Relaxed structures from a DFT study of O on As's site next to interstitial H in AlAs (F-43m)

They can include metastable forms and reference structures, such as a clean host or a free molecule. Learned potentials proposed many of the starting structures, and made any amorphous part.

A periodic cell (Al128As127HO, charge +2), relaxed in HSE06:
257
Lattice="-11.3649 11.3649 11.3649 11.3649 -11.3649 11.3649 11.3649 11.3649 -11.3649" pbc="T T T"
As 12.754 9.971 -9.918
Al 11.356 8.51 -8.49
As 12.786 7.104 -7.093
As 9.937 9.948 -7.103
As 7.103 12.788 -7.101
Al 11.356 5.678 -5.677
Al 8.518 8.517 -5.684
Al 5.688 11.359 -5.687
Al 11.367 11.358 -5.679
As 12.787 4.265 -4.267
As 4.265 7.1 -4.264
As 9.938 7.1 -4.263
As 7.104 9.942 -4.263
As 12.784 9.937 -4.262
As 4.267 12.786 -4.255
Al 3.28 16.672 -3.217
Al 5.751 14.155 -2.853
Al 11.368 2.847 -2.844
Al 2.844 5.682 -2.844
Al 8.518 5.678 -2.843
Al 14.209 5.68 -2.842
Al 5.684 8.519 -2.843
Al 11.366 8.513 -2.841
Al 8.542 11.346 -2.847
Al 2.846 11.351 -2.842
As 1.421 1.43 -1.42
As 7.126 1.436 -1.434
As 12.787 1.428 -1.425
As 4.267 4.262 -1.424
As 9.949 4.267 -1.425
As 15.63 4.26 -1.423
As 1.425 7.102 -1.424
As 7.103 7.102 -1.422
As 12.79 7.1 -1.422
As 4.266 9.942 -1.42
As 9.952 9.934 -1.418
As 1.419 12.771 -1.421
As 7.135 12.761 -1.406
As 4.332 15.582 -1.378
Al 5.736 0.039 0.013
Al 11.377 0.009 0.001
Al 17.024 0.011 -0.005
Al 14.203 2.849 -0.005
Al 19.883 2.84 -0.007
Al 2.848 2.852 -0.001
Al 8.537 2.854 0.003
Al 5.684 5.685 -0.001
Al 11.363 5.689 -0.003
Al 2.84 8.522 -0.002
Al 8.518 8.526 -0.002
Al 14.205 8.521 -0.002
Al 5.677 11.365 0.002
Al 11.368 11.358 0.001
Al 2.801 14.205 -0.001
As 1.381 15.771 1.274
As 7.123 -1.419 1.422
As 12.786 -1.416 1.426
As 18.422 -1.4 1.441
As 4.269 1.422 1.416
As 9.95 1.425 1.421
As 15.616 1.431 1.423
As 21.302 1.421 1.424
As 1.419 4.262 1.413
As 7.104 4.263 1.419
As 12.783 4.267 1.419
As 4.261 7.103 1.416
As 9.938 7.104 1.419
As 1.423 9.947 1.417
As 7.1 9.948 1.424
As 4.25 12.806 1.409
Al 8.539 0.009 2.85
Al 14.209 0.002 2.843
Al 19.879 -0.001 2.84
Al 0.002 2.845 2.834
Al 5.689 2.849 2.844
Al 11.365 2.85 2.837
Al 17.053 2.837 2.835
Al -2.823 5.677 2.822
Al 2.838 5.685 2.832
Al 8.517 5.689 2.839
Al 14.211 5.682 2.827
Al 0.003 8.524 2.835
Al 5.674 8.529 2.837
Al 11.354 8.529 2.831
Al -2.841 11.371 2.84
Al 2.835 11.377 2.833
Al 8.524 11.364 2.847
Al 5.678 14.208 2.839
Al -0.002 14.277 2.766
Al 2.803 17.047 2.837
Al 5.736 -2.829 2.88
Al 11.377 -2.84 2.851
Al 17.024 -2.846 2.852
Al 2.861 0.034 2.875
As -4.23 7.118 4.237
As 12.784 7.103 4.247
As 1.412 12.839 4.207
As -1.418 15.638 4.243
As 4.249 15.637 4.239
As 7.126 -4.275 4.277
As 12.787 -4.266 4.269
As 4.269 -1.425 4.263
As 9.95 -1.42 4.266
As 15.616 -1.418 4.273
As 1.412 1.428 4.269
As 7.103 1.419 4.26
As 12.776 1.423 4.264
As -1.414 4.262 4.257
As 4.251 4.259 4.251
As 9.937 4.259 4.263
As 15.632 4.268 4.263
As 1.423 7.106 4.254
As 7.089 7.101 4.259
As 9.944 9.934 4.274
As -1.412 9.955 4.251
As 4.255 9.955 4.254
As 7.099 12.786 4.259
Al -5.614 5.67 5.632
Al 11.342 5.712 5.645
Al 0.007 11.397 5.649
Al 11.368 -5.686 5.688
Al 2.848 -2.842 5.693
Al 8.537 -2.838 5.695
Al 14.203 -2.846 5.69
Al 5.689 0.003 5.69
Al 11.365 -0.004 5.691
Al -2.822 2.831 5.672
Al 2.843 2.845 5.686
Al 8.511 2.842 5.684
Al 14.224 2.818 5.66
Al 0.012 5.682 5.673
Al 5.657 5.686 5.671
Al -2.817 8.53 5.676
Al 2.836 8.533 5.674
Al 8.496 8.532 5.671
Al 14.166 8.523 5.682
Al 5.674 11.37 5.678
Al -2.84 14.208 5.671
Al 2.835 14.213 5.668
Al 8.525 14.195 5.685
Al 5.677 17.043 5.68
Al 11.364 11.29 5.753
As 12.787 -7.108 7.106
As 4.267 -4.265 7.103
As 9.948 -4.266 7.108
As 7.104 -1.422 7.105
As 12.783 -1.422 7.108
As -1.414 1.416 7.103
As 4.251 1.41 7.1
As 9.937 1.422 7.1
As 7.057 4.242 7.084
As -4.239 4.258 7.1
As 1.421 4.262 7.103
As 12.743 4.268 7.11
As -7.033 7.145 7.058
As -1.402 7.108 7.094
As 4.248 7.107 7.098
As 9.895 7.074 7.093
As 7.09 9.943 7.104
As -4.245 9.952 7.096
As 1.417 9.966 7.081
As -1.412 12.797 7.089
As 4.255 12.793 7.092
As 9.947 12.767 7.114
As -4.264 15.621 7.096
As 7.101 15.62 7.097
As 12.746 9.797 7.247
Al 11.356 -8.518 8.52
Al 8.518 -5.684 8.52
Al 5.684 -2.843 8.527
Al 11.363 -2.844 8.53
Al 2.838 -0.009 8.527
Al 8.517 -0.002 8.53
Al 0.012 2.832 8.523
Al 5.657 2.83 8.527
Al -2.796 5.67 8.511
Al 2.837 5.684 8.525
Al 8.453 5.657 8.498
Al -5.599 8.512 8.538
Al 0.015 8.534 8.515
Al 5.662 8.525 8.521
Al -2.818 11.373 8.517
Al 2.836 11.372 8.514
Al 8.514 11.356 8.519
Al -5.688 14.203 8.519
Al 5.681 14.202 8.518
Al 11.342 2.804 8.554
Al 11.225 8.379 8.668
H 12.163 6.296 9.138
O 11.895 6.958 9.799
As 9.938 -7.104 9.942
As 7.103 -4.263 9.943
As 4.261 -1.425 9.945
As 9.938 -1.422 9.945
As 1.423 1.413 9.947
As 7.089 1.417 9.942
As -1.402 4.253 9.949
As 4.248 4.257 9.948
As 9.895 4.252 9.915
As -4.198 7.103 9.944
As 1.42 7.105 9.946
As 7.082 7.102 9.943
As 4.249 9.949 9.941
As -7.051 9.972 9.905
As -1.403 9.954 9.94
As 7.1 12.777 9.944
As 9.918 9.934 9.996
Al 11.225 5.827 11.22
Al 11.356 -11.331 11.352
Al 5.684 -5.684 11.36
Al 11.366 -5.682 11.354
Al 8.518 -2.843 11.367
Al 5.674 -0.004 11.37
Al 11.354 -0.01 11.37
Al -2.817 2.835 11.371
Al 2.836 2.833 11.374
Al 8.496 2.83 11.373
Al -5.599 5.697 11.353
Al 0.015 5.674 11.375
Al 5.662 5.68 11.367
Al -2.796 8.537 11.378
Al 2.837 8.526 11.367
Al 8.447 8.548 11.389
Al -8.168 8.862 11.703
As 7.104 -7.104 12.783
As 4.266 -4.262 12.783
As 9.952 -4.259 12.775
As 1.423 -1.425 12.788
As 7.1 -1.417 12.79
As -1.412 1.409 12.796
As 4.255 1.412 12.796
As 9.944 1.433 12.775
As 1.417 4.24 12.807
As -4.245 4.255 12.793
As 7.09 4.263 12.784
As -7.051 7.064 12.813
As -1.403 7.099 12.795
As 4.249 7.099 12.79
As 9.918 7.154 12.776
Al 5.677 -2.839 14.206
Al 2.835 -0.008 14.218
Al 0.007 2.808 14.238
Al 5.674 2.837 14.211
Al -2.818 5.676 14.214
Al 2.836 5.673 14.213
Al 8.514 5.678 14.197
As 4.25 -1.432 15.647
As 7.099 1.418 15.628
As -1.412 4.248 15.638
As 4.255 4.251 15.634
As 7.1 7.102 15.618
As 1.412 1.366 15.68
Al 5.678 -0.002 17.049
Al 5.681 5.677 17.044
Al 2.835 2.827 17.054
As 4.249 1.398 18.478
Al 2.803 -0.004 19.888

A periodic cell (Al128As127HO), relaxed in HSE06:
257
Lattice="-11.3649 11.3649 11.3649 11.3649 -11.3649 11.3649 11.3649 11.3649 -11.3649" pbc="T T T"
Al 11.388 8.609 -8.609
As 12.774 7.152 -7.152
As 7.103 7.104 -7.104
As 9.956 9.964 -7.135
Al 5.684 5.677 -5.677
Al 11.369 5.712 -5.713
Al 17.021 5.693 -5.693
Al 8.534 8.537 -5.705
Al 14.195 8.53 -5.691
Al 5.71 11.362 -5.709
As 7.12 4.264 -4.264
As 12.782 4.28 -4.28
As 18.431 4.275 -4.275
As 9.948 7.115 -4.274
As 15.61 7.114 -4.265
As 7.101 9.931 -4.268
As 4.28 12.779 -4.277
As 9.94 12.782 -4.268
As 4.241 7.057 -4.239
Al 5.708 2.842 -2.842
Al 11.374 2.848 -2.849
Al 17.034 2.841 -2.842
Al 8.535 5.687 -2.845
Al 14.199 5.688 -2.843
Al 5.675 8.499 -2.845
Al 11.365 8.531 -2.845
Al 2.852 11.363 -2.846
Al 8.52 11.357 -2.847
Al 5.687 14.206 -2.848
Al 2.838 17.06 -2.832
As 7.122 1.414 -1.414
As 12.79 1.421 -1.421
As 18.466 1.428 -1.428
As 4.197 4.139 -1.411
As 9.957 4.268 -1.421
As 15.616 4.266 -1.418
As 7.076 7.062 -1.417
As 12.784 7.112 -1.419
As 4.266 9.935 -1.425
As 9.933 9.934 -1.418
As 7.104 12.782 -1.424
As 4.264 15.628 -1.427
As 1.428 18.492 -1.418
O 2.04 1.055 -1.056
Al 2.833 2.474 -0.137
Al 5.748 -0.034 0.034
Al 11.377 -0.007 0.007
Al 17.047 0.008 -0.008
Al 8.542 2.838 -0.002
Al 14.202 2.848 0.013
Al 5.64 5.613 -0.008
Al 11.371 5.689 0.007
Al 17.029 5.689 0.01
Al 2.839 8.513 -0.009
Al 8.507 8.501 -0.001
Al 5.684 11.359 -0.003
Al 11.359 11.362 0.001
Al 2.833 14.209 -0.013
Al 8.522 14.204 -0.001
As 1.401 -1.292 1.292
As 1.452 4.096 1.264
As 7.153 -1.447 1.447
As 12.788 -1.437 1.437
As 18.487 -1.402 1.402
As 4.318 1.37 1.447
As 9.962 1.423 1.425
As 15.623 1.418 1.426
As 7.113 4.254 1.416
As 12.793 4.284 1.444
As 18.448 4.265 1.431
As -1.413 7.079 1.413
As 4.254 7.074 1.4
As 9.95 7.108 1.429
As 1.417 9.934 1.413
As 7.101 9.933 1.422
As -1.432 12.782 1.431
As 4.246 12.779 1.401
As 9.94 12.782 1.424
As 1.416 15.632 1.409
As 7.099 15.627 1.416
Al 19.969 0.026 2.749
Al 2.832 5.586 2.745
Al 5.688 -2.846 2.846
Al 17.066 -2.832 2.832
Al 2.845 -0.03 2.825
Al 14.209 -0.008 2.85
Al 0.004 2.832 2.8
Al 5.702 2.84 2.843
Al 17.04 2.842 2.849
Al 8.527 5.683 2.84
Al 0 8.506 2.832
Al 5.675 8.503 2.83
Al 2.835 11.358 2.832
Al 8.523 11.359 2.847
Al 0 14.21 2.833
Al 5.653 14.21 2.815
Al 2.83 17.056 2.835
Al 11.374 -2.865 2.865
Al 8.551 0.001 2.853
Al 11.374 2.849 2.851
Al 14.201 5.719 2.882
Al 11.365 8.533 2.859
Al -2.858 11.366 2.863
As 1.428 1.418 4.238
As 18.509 1.412 4.212
As 4.258 4.249 4.243
As -1.411 4.251 4.24
As 1.431 7.04 4.2
As 4.253 9.927 4.247
As 7.055 12.776 4.225
As -1.417 15.638 4.249
As 7.103 -4.265 4.265
As 12.779 -4.304 4.304
As 4.266 -1.426 4.264
As 9.961 -1.424 4.272
As 15.632 -1.435 4.266
As 7.117 1.42 4.265
As 12.792 1.42 4.269
As 9.953 4.272 4.269
As 15.622 4.269 4.274
As -4.262 7.106 4.265
As 7.103 7.099 4.259
As 12.796 7.164 4.324
As -1.415 9.936 4.257
As 9.952 9.951 4.286
As -4.289 12.782 4.303
As 1.419 12.784 4.253
As 4.245 15.63 4.251
Al 2.836 8.483 5.646
Al 8.445 14.232 5.618
Al 11.347 -5.734 5.734
Al 14.211 -2.863 5.696
Al 8.521 -2.835 5.678
Al 0.004 0.011 5.665
Al 5.683 0.005 5.68
Al 11.375 -0.001 5.693
Al -2.838 2.838 5.665
Al 2.838 2.831 5.67
Al 8.531 2.847 5.688
Al 14.207 2.844 5.693
Al -5.689 5.694 5.688
Al 0.004 5.67 5.665
Al 5.676 5.677 5.671
Al 11.369 5.7 5.695
Al -2.837 8.524 5.682
Al 8.519 8.523 5.687
Al 0.006 11.358 5.676
Al 5.664 11.355 5.676
Al -2.83 14.21 5.678
Al 2.834 14.207 5.677
Al -5.725 11.373 5.751
As 9.82 12.778 7.002
As 9.933 -4.255 7.102
As 1.416 -1.41 7.097
As 7.099 -1.417 7.103
As 12.793 -1.429 7.109
As 4.264 1.427 7.102
As 9.946 1.42 7.107
As -4.259 4.262 7.093
As 1.421 4.254 7.096
As 7.106 4.272 7.103
As 12.786 4.268 7.111
As -7.107 7.122 7.116
As -1.412 7.096 7.093
As 4.257 7.091 7.096
As 9.954 7.124 7.114
As -4.251 9.949 7.111
As 1.428 9.921 7.081
As 7.083 9.934 7.1
As -1.408 12.786 7.097
As 4.251 12.783 7.099
As 12.707 -7.214 7.214
As -7.168 12.776 7.226
Al 11.038 -8.534 8.534
Al 14.176 -5.746 8.549
Al 8.445 -5.618 8.498
Al 5.653 -2.815 8.52
Al 11.363 -2.846 8.527
Al 2.833 0.013 8.52
Al 8.522 0.001 8.526
Al -0.004 2.838 8.519
Al 5.687 2.848 8.524
Al 11.361 2.846 8.527
Al -2.834 5.677 8.517
Al 2.842 5.672 8.52
Al 8.527 5.7 8.527
Al -5.663 8.522 8.524
Al 0.009 8.514 8.516
Al 5.675 8.515 8.523
Al 11.369 8.564 8.532
Al -2.823 11.367 8.527
Al 2.837 11.352 8.517
Al 8.51 11.355 8.51
Al -8.531 11.501 8.891
H 11.268 -9.71 9.709
As 12.782 -4.277 9.942
As 9.94 -1.425 9.947
As 1.417 1.428 9.949
As 7.103 1.424 9.948
As 12.782 1.416 9.937
As -1.418 4.258 9.945
As 9.94 4.268 9.948
As -4.248 7.099 9.945
As 1.427 7.095 9.944
As -1.403 9.94 9.941
As 4.258 9.939 9.947
As 10.065 10.084 9.938
As 9.82 -7.003 9.951
As 7.055 -4.226 9.954
As 4.246 -1.401 9.95
As 4.28 4.276 9.95
As 7.145 7.153 9.953
As -7.046 9.918 9.995
Al 11.7 -10.993 10.992
Al 8.604 8.615 11.339
Al 8.511 -8.511 11.375
Al 11.372 -5.716 11.35
Al 2.835 -2.832 11.372
Al 8.523 -2.847 11.371
Al 5.684 0.003 11.371
Al 11.359 -0.001 11.367
Al 2.852 2.846 11.367
Al 8.52 2.846 11.373
Al -5.682 5.685 11.36
Al 0.01 5.672 11.366
Al 5.71 5.709 11.368
Al 11.368 5.699 11.354
Al -8.52 8.54 11.395
Al -2.814 8.512 11.363
Al 2.844 8.515 11.373
As 10.065 -9.938 12.645
As 4.252 -4.247 12.802
As 1.417 -1.413 12.796
As 7.101 -1.422 12.797
As 4.266 1.425 12.795
As 1.428 4.256 12.794
As 7.101 4.268 12.799
As -7.099 7.1 12.791
As -1.404 7.093 12.788
As 4.267 7.099 12.8
As 9.956 7.135 12.766
Al 8.519 -5.687 14.207
Al 5.675 -2.83 14.227
Al 2.839 0.009 14.217
Al -0.002 2.837 14.211
Al 5.675 2.844 14.23
Al -2.844 5.687 14.199
Al 2.846 5.669 14.228
Al 8.534 5.705 14.193
As 1.416 1.422 15.642
As -1.431 4.263 15.619
As 4.254 -1.4 15.655
As 4.241 4.239 15.673
Al 2.832 -2.746 17.144
Al 0.007 0.014 17.081
Al 2.811 2.816 17.111
As 1.452 -1.264 18.634

A periodic cell (Al128As127HO, charge +2), relaxed in DD-r2SCAN (12.1% exact exchange):
257
Lattice="-11.335 11.335 11.335 11.335 -11.335 11.335 11.335 11.335 -11.335" pbc="T T T"
As 12.718 9.94 -9.896
Al 11.322 8.488 -8.468
As 12.749 7.086 -7.075
As 9.908 9.922 -7.084
As 7.081 12.754 -7.082
Al 11.323 5.664 -5.661
Al 8.492 8.495 -5.668
Al 5.67 11.329 -5.671
Al 11.334 11.328 -5.663
As 12.75 4.255 -4.255
As 4.251 7.083 -4.251
As 9.909 7.082 -4.251
As 7.082 9.917 -4.251
As 12.747 9.911 -4.25
As 4.252 12.753 -4.243
Al 3.26 16.639 -3.197
Al 11.335 2.84 -2.836
Al 8.492 5.664 -2.834
Al 14.168 5.666 -2.833
Al 5.666 8.497 -2.834
Al 11.332 8.492 -2.833
Al 2.835 11.322 -2.833
Al 8.516 11.317 -2.838
Al 5.732 14.119 -2.846
As 1.414 1.426 -1.415
As 7.103 1.431 -1.429
As 12.75 1.425 -1.42
As 15.586 4.25 -1.418
As 4.252 4.251 -1.419
As 9.918 4.256 -1.42
As 1.417 7.084 -1.419
As 7.081 7.084 -1.417
As 12.752 7.082 -1.417
As 4.251 9.917 -1.416
As 9.922 9.909 -1.413
As 7.112 12.73 -1.401
As 4.315 15.545 -1.375
Al 5.717 0.039 0.014
Al 11.343 0.01 0.002
Al 16.976 0.011 -0.004
Al 2.837 2.845 0
Al 8.51 2.847 0.004
Al 14.162 2.842 -0.004
Al 19.827 2.833 -0.006
Al 5.666 5.671 0
Al 11.33 5.674 -0.002
Al 17.001 5.667 -0.004
Al 2.83 8.5 -0.001
Al 8.492 8.504 0
Al 14.165 8.5 -0.001
Al 5.659 11.335 0.003
Al 11.335 11.329 0.002
Al 2.792 14.168 0
As 1.376 15.729 1.272
As 7.101 -1.414 1.42
As 12.749 -1.411 1.423
As 18.372 -1.397 1.437
As 4.254 1.419 1.414
As 9.92 1.422 1.418
As 15.572 1.428 1.42
As 21.243 1.417 1.42
As 1.412 4.251 1.41
As 7.082 4.253 1.417
As 12.746 4.257 1.416
As 18.417 4.25 1.416
As 4.247 7.085 1.413
As 9.909 7.086 1.417
As 1.416 9.921 1.414
As 7.079 9.923 1.422
As 12.751 9.915 1.42
As 9.924 12.741 1.429
As 4.236 12.773 1.407
Al 11.343 -2.832 2.844
Al 16.976 -2.837 2.845
Al 8.514 0.01 2.844
Al 14.168 0.003 2.837
Al 19.823 0 2.834
Al -0.001 2.838 2.827
Al 5.67 2.842 2.838
Al 11.331 2.844 2.831
Al 17.004 2.83 2.828
Al 2.827 5.671 2.826
Al 8.491 5.675 2.833
Al 14.17 5.668 2.821
Al 0 8.503 2.828
Al 5.656 8.507 2.831
Al 11.321 8.507 2.825
Al 2.824 11.347 2.827
Al 8.498 11.334 2.841
Al -0.005 14.239 2.761
Al 5.661 14.171 2.833
Al 2.793 17.003 2.831
Al 5.717 -2.82 2.873
Al 2.85 0.033 2.867
As 7.081 1.416 4.25
As 4.236 4.249 4.241
As -1.413 4.251 4.246
As -4.223 7.1 4.229
As 1.416 7.088 4.244
As 7.068 7.083 4.249
As 12.747 7.085 4.239
As -1.411 9.93 4.24
As 4.241 9.929 4.243
As 1.405 12.805 4.197
As 7.077 12.753 4.249
As -1.418 15.598 4.233
As 4.235 15.596 4.229
As 7.103 -4.263 4.265
As 12.75 -4.254 4.259
As 4.254 -1.42 4.253
As 9.92 -1.416 4.256
As 15.572 -1.414 4.262
As 1.405 1.423 4.257
As 12.738 1.421 4.255
As 9.908 4.249 4.254
As 15.587 4.258 4.252
As 9.914 9.908 4.264
Al 14.183 2.812 5.646
Al -5.603 5.655 5.618
Al 11.309 5.698 5.633
Al 0.003 11.367 5.636
Al 11.335 -5.67 5.674
Al 2.837 -2.834 5.679
Al 8.51 -2.83 5.681
Al 14.162 -2.838 5.676
Al 5.67 0.004 5.676
Al 11.331 -0.003 5.678
Al -2.817 2.824 5.658
Al 2.832 2.837 5.671
Al 8.486 2.836 5.67
Al 0.009 5.667 5.659
Al 5.639 5.672 5.657
Al -2.813 8.509 5.662
Al 2.825 8.511 5.66
Al 8.471 8.509 5.658
Al 14.127 8.501 5.668
Al 5.655 11.34 5.664
Al 11.33 11.262 5.738
Al -2.836 14.172 5.657
Al 2.824 14.177 5.655
Al 8.499 14.158 5.671
Al 5.659 16.999 5.666
As -7.02 7.126 7.044
As 12.75 -7.089 7.089
As 4.252 -4.253 7.085
As 9.918 -4.254 7.09
As 7.082 -1.417 7.087
As 12.746 -1.418 7.091
As -1.413 1.412 7.085
As 4.236 1.407 7.083
As 9.908 1.42 7.083
As -4.23 4.248 7.082
As 7.037 4.233 7.067
As 1.414 4.25 7.084
As 12.709 4.262 7.096
As -1.402 7.089 7.077
As 4.234 7.089 7.08
As 9.868 7.058 7.079
As -4.236 9.926 7.078
As 1.41 9.94 7.063
As 7.068 9.917 7.087
As 9.917 12.734 7.097
As -1.412 12.764 7.072
As 4.24 12.76 7.074
As -4.255 15.58 7.078
As 7.079 15.579 7.079
As 12.711 9.773 7.228
Al 11.323 -8.495 8.498
Al 8.492 -5.668 8.498
Al 14.168 -5.667 8.5
Al 5.666 -2.834 8.505
Al 11.33 -2.836 8.508
Al 2.827 -0.008 8.505
Al 8.491 -0.001 8.509
Al 0.009 2.825 8.501
Al 5.639 2.824 8.506
Al 11.309 2.799 8.532
Al 8.429 5.644 8.478
Al -2.792 5.656 8.49
Al 2.826 5.669 8.503
Al -5.588 8.492 8.516
Al 0.011 8.512 8.493
Al 5.644 8.504 8.5
Al -2.814 11.343 8.495
Al 2.825 11.343 8.493
Al 8.488 11.327 8.498
Al -5.676 14.167 8.498
Al 5.662 14.166 8.496
Al 11.197 8.36 8.647
H 12.133 6.283 9.117
O 11.865 6.944 9.778
As 9.909 -7.085 9.916
As 7.081 -4.251 9.918
As 4.247 -1.42 9.919
As 9.909 -1.417 9.92
As 1.416 1.41 9.922
As 7.068 1.415 9.917
As 12.747 1.405 9.919
As -1.402 4.243 9.923
As 4.234 4.246 9.923
As 9.868 4.245 9.892
As -4.192 7.085 9.919
As 1.413 7.087 9.921
As 7.06 7.084 9.918
As -7.039 9.943 9.881
As -1.403 9.928 9.915
As 4.234 9.923 9.916
As 7.078 12.744 9.918
As 9.89 9.908 9.969
Al 11.197 5.813 11.194
Al 11.322 -11.302 11.322
Al 11.332 -5.667 11.326
Al 8.492 -2.834 11.338
Al 5.656 -0.003 11.341
Al 11.321 -0.009 11.341
Al -2.813 2.828 11.343
Al 2.825 2.826 11.345
Al 8.471 2.824 11.343
Al -5.588 5.682 11.326
Al 0.011 5.659 11.346
Al 5.644 5.666 11.338
Al -2.793 8.514 11.348
Al 2.826 8.505 11.339
Al 8.423 8.525 11.359
Al -8.161 8.827 11.661
As 9.922 -4.247 12.743
As 9.914 1.43 12.742
As 9.89 7.135 12.742
As 4.251 -4.25 12.751
As 7.079 -1.412 12.757
As 4.241 1.409 12.763
As -4.236 4.244 12.76
As 1.41 4.229 12.774
As 7.068 4.253 12.751
As -7.039 7.048 12.776
As -1.403 7.081 12.762
As 4.234 7.082 12.758
Al 8.516 -5.672 14.151
Al 5.659 -2.831 14.169
Al 2.824 -0.007 14.181
Al 8.498 0.007 14.168
Al 0.003 2.802 14.201
Al 5.655 2.83 14.174
Al -2.814 5.661 14.177
Al 2.825 5.659 14.177
Al 8.488 5.664 14.161
As 4.236 -1.427 15.607
As 1.405 1.363 15.639
As 7.077 1.415 15.587
As -1.412 4.238 15.598
As 4.24 4.24 15.594
As 7.078 7.084 15.578
Al 5.661 -0.001 17.005
Al 2.824 2.821 17.011
Al 5.662 5.662 17
As 4.235 1.395 18.43
Al 2.793 -0.003 19.837
